Relaxed structures from a DFT study of CH3C(O)CHCCHCH adsorbed on Ir(111)

They can include metastable forms and reference structures, such as a clean host or a free molecule. Learned potentials proposed many of the starting structures, and made any amorphous part.

A slab (C6H6Ir96O), relaxed in rev-vdW-DF2 with the first 64 atoms held:
109
Lattice="10.9144 0 0 -5.4572 9.4522 0 0 0 30" pbc="T T F"
Ir 1.364 0.788 6
Ir 4.093 0.788 6
Ir 6.822 0.788 6
Ir 9.55 0.788 6
Ir 0 3.151 6
Ir 2.729 3.151 6
Ir 5.457 3.151 6
Ir 8.186 3.151 6
Ir -1.364 5.514 6
Ir 1.364 5.514 6
Ir 4.093 5.514 6
Ir 6.822 5.514 6
Ir -2.729 7.877 6
Ir 0 7.877 6
Ir 2.729 7.877 6
Ir 5.457 7.877 6
Ir 0 0 8.228
Ir 2.729 0 8.228
Ir 5.457 0 8.228
Ir 8.186 0 8.228
Ir -1.364 2.363 8.228
Ir 1.364 2.363 8.228
Ir 4.093 2.363 8.228
Ir 6.822 2.363 8.228
Ir -2.729 4.726 8.228
Ir 0 4.726 8.228
Ir 2.729 4.726 8.228
Ir 5.457 4.726 8.228
Ir -4.093 7.089 8.228
Ir -1.364 7.089 8.228
Ir 1.364 7.089 8.228
Ir 4.093 7.089 8.228
Ir 0 1.575 10.456
Ir 2.729 1.575 10.456
Ir 5.457 1.575 10.456
Ir 8.186 1.575 10.456
Ir -1.364 3.938 10.456
Ir 1.364 3.938 10.456
Ir 4.093 3.938 10.456
Ir 6.822 3.938 10.456
Ir -2.729 6.301 10.456
Ir 0 6.301 10.456
Ir 2.729 6.301 10.456
Ir 5.457 6.301 10.456
Ir -4.093 8.665 10.456
Ir -1.364 8.665 10.456
Ir 1.364 8.665 10.456
Ir 4.093 8.665 10.456
Ir 1.364 0.788 12.684
Ir 4.093 0.788 12.684
Ir 6.822 0.788 12.684
Ir 9.55 0.788 12.684
Ir 0 3.151 12.684
Ir 2.729 3.151 12.684
Ir 5.457 3.151 12.684
Ir 8.186 3.151 12.684
Ir -1.364 5.514 12.684
Ir 1.364 5.514 12.684
Ir 4.093 5.514 12.684
Ir 6.822 5.514 12.684
Ir -2.729 7.877 12.684
Ir 0 7.877 12.684
Ir 2.729 7.877 12.684
Ir 5.457 7.877 12.684
Ir 2.732 0.004 14.898
Ir 5.457 0.014 14.897
Ir 8.188 0.012 14.894
Ir -1.36 2.378 14.909
Ir 1.371 2.373 14.892
Ir 4.1 2.374 14.899
Ir 6.827 2.377 14.898
Ir -2.727 4.722 14.926
Ir -0.009 4.726 14.917
Ir 2.746 4.725 14.898
Ir 5.467 4.715 14.91
Ir -1.381 7.084 14.914
Ir 1.376 7.088 14.895
Ir 4.114 7.08 14.908
Ir 6.816 7.074 14.939
Ir -5.452 9.45 14.892
Ir 0.024 1.566 17.071
Ir 2.742 1.591 17.078
Ir 5.467 1.589 17.075
Ir 8.183 1.57 17.07
Ir -1.331 3.927 17.133
Ir 1.368 3.929 17.069
Ir 0.034 6.337 17.062
Ir 2.687 6.339 17.083
Ir -4.082 8.714 17.079
Ir -1.349 8.691 17.077
Ir 1.368 8.685 17.076
Ir 4.088 8.707 17.073
Ir 4.076 3.921 17.172
Ir 6.847 3.898 17.166
Ir -2.664 6.351 17.169
Ir 5.436 6.379 17.174
C 6.778 5.162 18.741
C 4.262 5.107 18.773
O -1.285 4.083 19.225
C 5.51 5.637 19.24
C -2.928 5.845 19.264
H 3.385 5.395 19.377
C -1.824 5.065 19.805
H -3.158 6.714 19.897
H 5.505 6.352 20.074
H -0.831 6.472 21.04
C -1.26 5.46 21.135
H -0.474 4.761 21.441
H -2.049 5.514 21.9

A slab (C6H6Ir96O), relaxed in rev-vdW-DF2 with the first 64 atoms held:
109
Lattice="10.9144 0 0 -5.4572 9.4522 0 0 0 30" pbc="T T F"
Ir 1.364 0.788 6
Ir 4.093 0.788 6
Ir 6.822 0.788 6
Ir 9.55 0.788 6
Ir 0 3.151 6
Ir 2.729 3.151 6
Ir 5.457 3.151 6
Ir 8.186 3.151 6
Ir -1.364 5.514 6
Ir 1.364 5.514 6
Ir 4.093 5.514 6
Ir 6.822 5.514 6
Ir -2.729 7.877 6
Ir 0 7.877 6
Ir 2.729 7.877 6
Ir 5.457 7.877 6
Ir 0 0 8.228
Ir 2.729 0 8.228
Ir 5.457 0 8.228
Ir 8.186 0 8.228
Ir -1.364 2.363 8.228
Ir 1.364 2.363 8.228
Ir 4.093 2.363 8.228
Ir 6.822 2.363 8.228
Ir -2.729 4.726 8.228
Ir 0 4.726 8.228
Ir 2.729 4.726 8.228
Ir 5.457 4.726 8.228
Ir -4.093 7.089 8.228
Ir -1.364 7.089 8.228
Ir 1.364 7.089 8.228
Ir 4.093 7.089 8.228
Ir 0 1.575 10.456
Ir 2.729 1.575 10.456
Ir 5.457 1.575 10.456
Ir 8.186 1.575 10.456
Ir -1.364 3.938 10.456
Ir 1.364 3.938 10.456
Ir 4.093 3.938 10.456
Ir 6.822 3.938 10.456
Ir -2.729 6.301 10.456
Ir 0 6.301 10.456
Ir 2.729 6.301 10.456
Ir 5.457 6.301 10.456
Ir -4.093 8.665 10.456
Ir -1.364 8.665 10.456
Ir 1.364 8.665 10.456
Ir 4.093 8.665 10.456
Ir 1.364 0.788 12.684
Ir 4.093 0.788 12.684
Ir 6.822 0.788 12.684
Ir 9.55 0.788 12.684
Ir 0 3.151 12.684
Ir 2.729 3.151 12.684
Ir 5.457 3.151 12.684
Ir 8.186 3.151 12.684
Ir -1.364 5.514 12.684
Ir 1.364 5.514 12.684
Ir 4.093 5.514 12.684
Ir 6.822 5.514 12.684
Ir -2.729 7.877 12.684
Ir 0 7.877 12.684
Ir 2.729 7.877 12.684
Ir 5.457 7.877 12.684
Ir 0.012 0.003 14.89
Ir 2.743 0.014 14.904
Ir 5.459 0.007 14.902
Ir 8.193 0.009 14.902
Ir 1.379 2.36 14.913
Ir 4.096 2.365 14.901
Ir 6.831 2.36 14.899
Ir 9.543 2.359 14.92
Ir -0.026 4.706 14.927
Ir 2.721 4.72 14.884
Ir 5.456 4.709 14.909
Ir 8.176 4.705 14.927
Ir -4.093 7.088 14.902
Ir -1.372 7.088 14.901
Ir 1.362 7.087 14.888
Ir 4.096 7.088 14.898
Ir 5.509 1.491 17.107
Ir 0.055 1.55 17.079
Ir -1.366 3.947 17.145
Ir 1.345 3.958 17.066
Ir 4.047 4.008 17.138
Ir -2.739 6.311 17.079
Ir 0.003 6.31 17.075
Ir 2.724 6.31 17.074
Ir 5.456 6.317 17.082
Ir -1.352 8.642 17.075
Ir 1.383 8.625 17.064
Ir 4.12 8.649 17.074
Ir -4.064 8.684 17.082
Ir 8.265 1.517 17.157
Ir 2.771 1.603 17.234
Ir 6.773 3.982 17.165
C 6.461 2.699 18.714
C 3.882 2.793 18.754
C 5.17 2.2 19.147
C 7.707 2.016 19.188
O -1.5 3.741 19.246
H 3.144 2.985 19.548
H 7.486 1.126 19.799
C 8.786 2.803 19.804
H 5.166 1.443 19.946
H 9.619 1.408 21.167
C 9.217 2.436 21.191
H -0.923 3.121 21.551
H 8.357 2.428 21.877

A slab (C6H6Ir96O), relaxed in rev-vdW-DF2 with the first 64 atoms held:
109
Lattice="10.9144 0 0 -5.4572 9.4522 0 0 0 30" pbc="T T F"
Ir 1.364 0.788 6
Ir 4.093 0.788 6
Ir 6.822 0.788 6
Ir 9.55 0.788 6
Ir 0 3.151 6
Ir 2.729 3.151 6
Ir 5.457 3.151 6
Ir 8.186 3.151 6
Ir -1.364 5.514 6
Ir 1.364 5.514 6
Ir 4.093 5.514 6
Ir 6.822 5.514 6
Ir -2.729 7.877 6
Ir 0 7.877 6
Ir 2.729 7.877 6
Ir 5.457 7.877 6
Ir 0 0 8.228
Ir 2.729 0 8.228
Ir 5.457 0 8.228
Ir 8.186 0 8.228
Ir -1.364 2.363 8.228
Ir 1.364 2.363 8.228
Ir 4.093 2.363 8.228
Ir 6.822 2.363 8.228
Ir -2.729 4.726 8.228
Ir 0 4.726 8.228
Ir 2.729 4.726 8.228
Ir 5.457 4.726 8.228
Ir -4.093 7.089 8.228
Ir -1.364 7.089 8.228
Ir 1.364 7.089 8.228
Ir 4.093 7.089 8.228
Ir 0 1.575 10.456
Ir 2.729 1.575 10.456
Ir 5.457 1.575 10.456
Ir 8.186 1.575 10.456
Ir -1.364 3.938 10.456
Ir 1.364 3.938 10.456
Ir 4.093 3.938 10.456
Ir 6.822 3.938 10.456
Ir -2.729 6.301 10.456
Ir 0 6.301 10.456
Ir 2.729 6.301 10.456
Ir 5.457 6.301 10.456
Ir -4.093 8.665 10.456
Ir -1.364 8.665 10.456
Ir 1.364 8.665 10.456
Ir 4.093 8.665 10.456
Ir 1.364 0.788 12.684
Ir 4.093 0.788 12.684
Ir 6.822 0.788 12.684
Ir 9.55 0.788 12.684
Ir 0 3.151 12.684
Ir 2.729 3.151 12.684
Ir 5.457 3.151 12.684
Ir 8.186 3.151 12.684
Ir -1.364 5.514 12.684
Ir 1.364 5.514 12.684
Ir 4.093 5.514 12.684
Ir 6.822 5.514 12.684
Ir -2.729 7.877 12.684
Ir 0 7.877 12.684
Ir 2.729 7.877 12.684
Ir 5.457 7.877 12.684
Ir -1.367 2.373 14.898
Ir 1.364 2.37 14.894
Ir 4.095 2.364 14.893
Ir 6.824 2.364 14.9
Ir -2.718 4.742 14.902
Ir 0.008 4.731 14.888
Ir 2.738 4.734 14.887
Ir 5.466 4.737 14.893
Ir -4.074 7.088 14.91
Ir -1.35 7.079 14.917
Ir 1.374 7.082 14.901
Ir 4.092 7.094 14.91
Ir -2.714 9.446 14.903
Ir -0.015 9.442 14.924
Ir 2.729 9.438 14.935
Ir 5.448 9.438 14.934
Ir 0 1.606 17.077
Ir 2.724 1.613 17.074
Ir 5.457 1.63 17.077
Ir 8.192 1.616 17.081
Ir 1.377 3.935 17.073
Ir 4.107 3.948 17.069
Ir -1.345 3.957 17.074
Ir 6.848 3.955 17.079
Ir 0.067 6.246 17.142
Ir 5.486 6.274 17.072
Ir -4.124 8.704 17.067
Ir 1.374 8.716 17.104
Ir -2.706 6.299 17.208
Ir 2.771 6.297 17.152
Ir -1.395 8.74 17.198
Ir 4.105 8.676 17.175
C 0.19 7.445 18.754
C -2.344 7.487 18.807
C 2.757 7.203 19.123
C 1.468 8.015 19.133
O 3.843 8.064 19.103
C -1.065 7.981 19.247
H -3.195 7.817 19.423
H 1.47 8.829 19.878
H 3.805 5.589 20.116
H -1.039 8.694 20.082
H 2.019 5.479 20.2
C 2.876 6.166 20.224
H 2.893 6.684 21.201

A slab (C6H6Ir96O), relaxed in rev-vdW-DF2 with the first 64 atoms held:
109
Lattice="10.9144 0 0 -5.4572 9.4522 0 0 0 30" pbc="T T F"
Ir 1.364 0.788 6
Ir 4.093 0.788 6
Ir 6.822 0.788 6
Ir 9.55 0.788 6
Ir 0 3.151 6
Ir 2.729 3.151 6
Ir 5.457 3.151 6
Ir 8.186 3.151 6
Ir -1.364 5.514 6
Ir 1.364 5.514 6
Ir 4.093 5.514 6
Ir 6.822 5.514 6
Ir -2.729 7.877 6
Ir 0 7.877 6
Ir 2.729 7.877 6
Ir 5.457 7.877 6
Ir 0 0 8.228
Ir 2.729 0 8.228
Ir 5.457 0 8.228
Ir 8.186 0 8.228
Ir -1.364 2.363 8.228
Ir 1.364 2.363 8.228
Ir 4.093 2.363 8.228
Ir 6.822 2.363 8.228
Ir -2.729 4.726 8.228
Ir 0 4.726 8.228
Ir 2.729 4.726 8.228
Ir 5.457 4.726 8.228
Ir -4.093 7.089 8.228
Ir -1.364 7.089 8.228
Ir 1.364 7.089 8.228
Ir 4.093 7.089 8.228
Ir 0 1.575 10.456
Ir 2.729 1.575 10.456
Ir 5.457 1.575 10.456
Ir 8.186 1.575 10.456
Ir -1.364 3.938 10.456
Ir 1.364 3.938 10.456
Ir 4.093 3.938 10.456
Ir 6.822 3.938 10.456
Ir -2.729 6.301 10.456
Ir 0 6.301 10.456
Ir 2.729 6.301 10.456
Ir 5.457 6.301 10.456
Ir -4.093 8.665 10.456
Ir -1.364 8.665 10.456
Ir 1.364 8.665 10.456
Ir 4.093 8.665 10.456
Ir 1.364 0.788 12.684
Ir 4.093 0.788 12.684
Ir 6.822 0.788 12.684
Ir 9.55 0.788 12.684
Ir 0 3.151 12.684
Ir 2.729 3.151 12.684
Ir 5.457 3.151 12.684
Ir 8.186 3.151 12.684
Ir -1.364 5.514 12.684
Ir 1.364 5.514 12.684
Ir 4.093 5.514 12.684
Ir 6.822 5.514 12.684
Ir -2.729 7.877 12.684
Ir 0 7.877 12.684
Ir 2.729 7.877 12.684
Ir 5.457 7.877 12.684
Ir 0.006 0.014 14.898
Ir 2.734 0.015 14.909
Ir 5.464 0.01 14.892
Ir 8.194 0.011 14.899
Ir -1.354 2.352 14.91
Ir 1.366 2.358 14.926
Ir 4.084 2.363 14.917
Ir 6.839 2.362 14.898
Ir -2.707 4.717 14.908
Ir -0.005 4.711 14.939
Ir 2.712 4.721 14.914
Ir 5.469 4.725 14.895
Ir -4.09 7.101 14.894
Ir -1.359 7.087 14.892
Ir 1.368 7.093 14.898
Ir 4.093 7.103 14.897
Ir 2.763 1.563 17.133
Ir 5.462 1.566 17.069
Ir 4.127 3.974 17.062
Ir 6.781 3.976 17.082
Ir -2.733 6.344 17.073
Ir 2.745 6.328 17.077
Ir 5.462 6.322 17.076
Ir 0.011 6.351 17.08
Ir -4.095 8.659 17.07
Ir -1.34 8.655 17.071
Ir 1.378 8.68 17.078
Ir 4.103 8.678 17.075
Ir 0.027 1.535 17.166
Ir 8.17 1.558 17.172
Ir -1.385 4.016 17.174
Ir 1.43 3.987 17.169
C -0.04 2.798 18.741
C 8.358 2.744 18.773
O 2.81 1.718 19.225
C -1.308 3.274 19.241
C 1.168 3.481 19.264
H 7.481 3.032 19.378
C 2.27 2.699 19.806
H 0.939 4.349 19.899
H -1.312 3.988 20.075
H 3.271 4.098 21.044
C 2.831 3.09 21.139
H 3.607 2.383 21.451
H 2.038 3.153 21.899

A slab (C6H6Ir96O), relaxed in rev-vdW-DF2 with the first 64 atoms held:
109
Lattice="10.9144 0 0 -5.4572 9.4522 0 0 0 30" pbc="T T F"
Ir 1.364 0.788 6
Ir 4.093 0.788 6
Ir 6.822 0.788 6
Ir 9.55 0.788 6
Ir 0 3.151 6
Ir 2.729 3.151 6
Ir 5.457 3.151 6
Ir 8.186 3.151 6
Ir -1.364 5.514 6
Ir 1.364 5.514 6
Ir 4.093 5.514 6
Ir 6.822 5.514 6
Ir -2.729 7.877 6
Ir 0 7.877 6
Ir 2.729 7.877 6
Ir 5.457 7.877 6
Ir 0 0 8.228
Ir 2.729 0 8.228
Ir 5.457 0 8.228
Ir 8.186 0 8.228
Ir -1.364 2.363 8.228
Ir 1.364 2.363 8.228
Ir 4.093 2.363 8.228
Ir 6.822 2.363 8.228
Ir -2.729 4.726 8.228
Ir 0 4.726 8.228
Ir 2.729 4.726 8.228
Ir 5.457 4.726 8.228
Ir -4.093 7.089 8.228
Ir -1.364 7.089 8.228
Ir 1.364 7.089 8.228
Ir 4.093 7.089 8.228
Ir 0 1.575 10.456
Ir 2.729 1.575 10.456
Ir 5.457 1.575 10.456
Ir 8.186 1.575 10.456
Ir -1.364 3.938 10.456
Ir 1.364 3.938 10.456
Ir 4.093 3.938 10.456
Ir 6.822 3.938 10.456
Ir -2.729 6.301 10.456
Ir 0 6.301 10.456
Ir 2.729 6.301 10.456
Ir 5.457 6.301 10.456
Ir -4.093 8.665 10.456
Ir -1.364 8.665 10.456
Ir 1.364 8.665 10.456
Ir 4.093 8.665 10.456
Ir 1.364 0.788 12.684
Ir 4.093 0.788 12.684
Ir 6.822 0.788 12.684
Ir 9.55 0.788 12.684
Ir 0 3.151 12.684
Ir 2.729 3.151 12.684
Ir 5.457 3.151 12.684
Ir 8.186 3.151 12.684
Ir -1.364 5.514 12.684
Ir 1.364 5.514 12.684
Ir 4.093 5.514 12.684
Ir 6.822 5.514 12.684
Ir -2.729 7.877 12.684
Ir 0 7.877 12.684
Ir 2.729 7.877 12.684
Ir 5.457 7.877 12.684
Ir 2.735 0.004 14.904
Ir 5.464 0.027 14.912
Ir 8.188 0.016 14.919
Ir 1.367 2.363 14.901
Ir 4.112 2.37 14.915
Ir 6.829 2.358 14.896
Ir 9.547 2.357 14.908
Ir -2.719 4.715 14.918
Ir -0.022 4.711 14.936
Ir 2.728 4.734 14.883
Ir 5.455 4.725 14.891
Ir -1.37 7.098 14.901
Ir 1.363 7.096 14.887
Ir 4.101 7.077 14.906
Ir 6.818 7.074 14.901
Ir 5.459 9.439 14.887
Ir 0.059 1.539 17.059
Ir 2.735 1.574 17.088
Ir -1.344 3.949 17.142
Ir 1.37 3.936 17.077
Ir 4.012 3.956 17.134
Ir 6.875 3.964 17.074
Ir -2.71 6.331 17.073
Ir -0.002 6.323 17.078
Ir 2.681 6.326 17.062
Ir -4.094 8.634 17.082
Ir 1.361 8.645 17.073
Ir 4.119 8.631 17.081
Ir -1.348 8.686 17.084
Ir 8.258 1.49 17.175
Ir 5.437 1.606 17.215
Ir 5.436 6.278 17.222
C 6.383 2.675 18.727
C 4.933 4.804 18.743
C 6.119 4.03 19.139
C 7.559 1.908 19.195
O -1.632 3.637 19.199
C 8.873 2.436 19.494
H 4.358 5.305 19.536
H 7.326 0.979 19.726
H 6.788 4.459 19.9
H -0.085 1.726 20.028
H 9.505 0.57 20.409
C 9.79 1.629 20.373
H -1.179 2.052 21.391
